Relaxed structures from a DFT study of Rh(acac)(CO)2 adsorbed on Rh(111) precovered with 7.6 O per nm²

They can include metastable forms and reference structures, such as a clean host or a free molecule. Learned potentials proposed many of the starting structures, and made any amorphous part.

A slab (O12Rh100), relaxed in rev-vdW-DF2 with the first 50 atoms held:
112
Lattice="13.4753 0 0 -6.7377 11.67 0 0 0 25" pbc="T T F"
Rh 0 1.556 6
Rh 2.695 1.556 6
Rh 5.39 1.556 6
Rh 8.085 1.556 6
Rh 10.78 1.556 6
Rh -1.347 3.89 6
Rh 1.348 3.89 6
Rh 4.043 3.89 6
Rh 6.738 3.89 6
Rh 9.433 3.89 6
Rh -2.695 6.224 6
Rh 0 6.224 6
Rh 2.695 6.224 6
Rh 5.39 6.224 6
Rh 8.085 6.224 6
Rh -4.043 8.558 6
Rh -1.347 8.558 6
Rh 1.348 8.558 6
Rh 4.043 8.558 6
Rh 6.738 8.558 6
Rh -5.39 10.892 6
Rh -2.695 10.892 6
Rh 0 10.892 6
Rh 2.695 10.892 6
Rh 5.39 10.892 6
Rh 1.348 0.778 8.2
Rh 4.043 0.778 8.2
Rh 6.738 0.778 8.2
Rh 9.433 0.778 8.2
Rh 12.128 0.778 8.2
Rh 0 3.112 8.2
Rh 2.695 3.112 8.2
Rh 5.39 3.112 8.2
Rh 8.085 3.112 8.2
Rh 10.78 3.112 8.2
Rh -1.347 5.446 8.2
Rh 1.348 5.446 8.2
Rh 4.043 5.446 8.2
Rh 6.738 5.446 8.2
Rh 9.433 5.446 8.2
Rh -2.695 7.78 8.2
Rh 0 7.78 8.2
Rh 2.695 7.78 8.2
Rh 5.39 7.78 8.2
Rh 8.085 7.78 8.2
Rh -4.043 10.114 8.2
Rh -1.347 10.114 8.2
Rh 1.348 10.114 8.2
Rh 4.043 10.114 8.2
Rh 6.738 10.114 8.2
Rh 8.083 0.007 10.35
Rh -1.341 2.332 10.344
Rh 2.691 4.665 10.341
Rh -1.352 6.993 10.35
Rh 2.697 9.337 10.333
Rh 0.013 0.007 10.376
Rh 2.698 0.015 10.369
Rh 10.788 0.021 10.372
Rh 1.353 2.341 10.41
Rh 4.037 2.344 10.394
Rh 6.736 2.341 10.378
Rh 9.433 2.346 10.352
Rh -2.694 4.666 10.384
Rh 0.002 4.665 10.39
Rh 5.38 4.653 10.361
Rh 8.084 4.672 10.36
Rh -4.049 7.012 10.394
Rh 1.353 6.99 10.368
Rh 4.045 6.985 10.387
Rh 6.731 6.99 10.384
Rh -5.393 9.349 10.355
Rh -2.702 9.335 10.392
Rh -0.01 9.327 10.354
Rh 5.402 9.331 10.354
Rh -1.357 11.668 10.359
Rh -1.339 3.85 12.548
Rh 1.382 8.629 12.502
Rh 4.033 8.6 12.51
Rh 5.348 10.841 12.522
Rh 0.044 10.858 12.527
Rh 2.695 10.872 12.51
Rh -0.082 1.533 12.628
Rh 8.041 1.521 12.56
Rh 5.462 1.557 12.568
Rh 6.679 3.818 12.579
Rh 9.431 3.865 12.633
Rh -0.044 6.276 12.61
Rh 5.377 6.262 12.636
Rh -4.061 8.579 12.626
Rh -1.313 8.574 12.558
Rh 6.65 8.598 12.581
Rh 10.756 1.504 12.697
Rh 1.32 3.941 12.681
Rh 4.048 3.906 12.703
Rh -2.643 6.223 12.651
Rh 2.648 6.32 12.68
Rh -5.422 10.884 12.669
Rh -2.598 10.867 12.671
Rh 2.699 1.542 12.822
Rh 8.114 6.186 12.772
O 6.682 5.312 13.838
O 7.958 7.88 13.826
O 1.196 0.743 13.894
O 4.252 0.781 13.881
O 9.282 2.24 13.859
O -1.359 2.412 13.888
O 2.674 3.172 13.896
O 9.551 5.378 13.903
O 1.255 5.548 13.883
O 4.03 5.56 13.864
O -1.34 7.138 13.896
O -3.99 10.1 13.857
